Relaxed structures: Fm-3m ScSb(100) on P-6m2 WC(10-10)

1 cell of ScSb(100) on 2 of WC(10-10), with [01-1] along [1-213]; the film is strained by −1.1% and −3.5% in the plane and +1.0% along its normal. The learned potential PET-MAD placed the film on the substrate, for up to three pairs of terminations. DFT then relaxed up to 6 Å on each side of the interface, with the rest of the substrate held and the rest of the film rigid, and the same atoms of each slab alone.

The interface (10 C, 4 Sb, 4 Sc and 10 W atoms), relaxed in r2SCAN+rVV10:
28
Lattice="2.8329 2.9049 0 -2.8329 2.9049 0 0 0 35.84" pbc="T T F"
W -0.002 2.905 7.074
W 2.83 2.905 7.074
C 1.413 1.452 7.8
C 1.413 4.357 7.8
W -0.001 1.452 9.505
W -0.002 4.357 9.505
C -1.421 2.905 10.361
C 1.411 2.905 10.361
W 0 0 12.035
W 0 2.905 12.035
C -1.416 1.453 12.874
C 1.416 1.453 12.874
W 0 1.453 14.547
W 0 4.358 14.551
C -1.416 2.905 15.387
C 1.416 2.905 15.387
W -2.832 2.905 17.064
W 0 2.907 17.064
C -1.356 4.358 17.838
C 1.357 4.358 17.838
Sb 0.004 1.454 19.714
Sc 0.004 4.359 19.825
Sc 0.008 1.459 22.743
Sb 0.008 4.364 22.778
Sb 0.008 1.461 25.649
Sc 0.009 4.364 25.751
Sc 0.007 1.465 28.493
Sb 0.008 4.369 28.842

The strained slab of Fm-3m ScSb(100) alone (4 Sb and 4 Sc atoms), relaxed in r2SCAN+rVV10:
8
Lattice="2.8329 2.9049 0 -2.8329 2.9049 0 0 0 22.4" pbc="T T F"
Sb 0.01 1.475 6.615
Sc 0.01 4.38 6.913
Sc 0.009 1.472 9.642
Sb 0.009 4.377 9.786
Sb 0.009 1.466 12.631
Sc 0.009 4.37 12.733
Sc 0.007 1.471 15.475
Sb 0.009 4.374 15.824
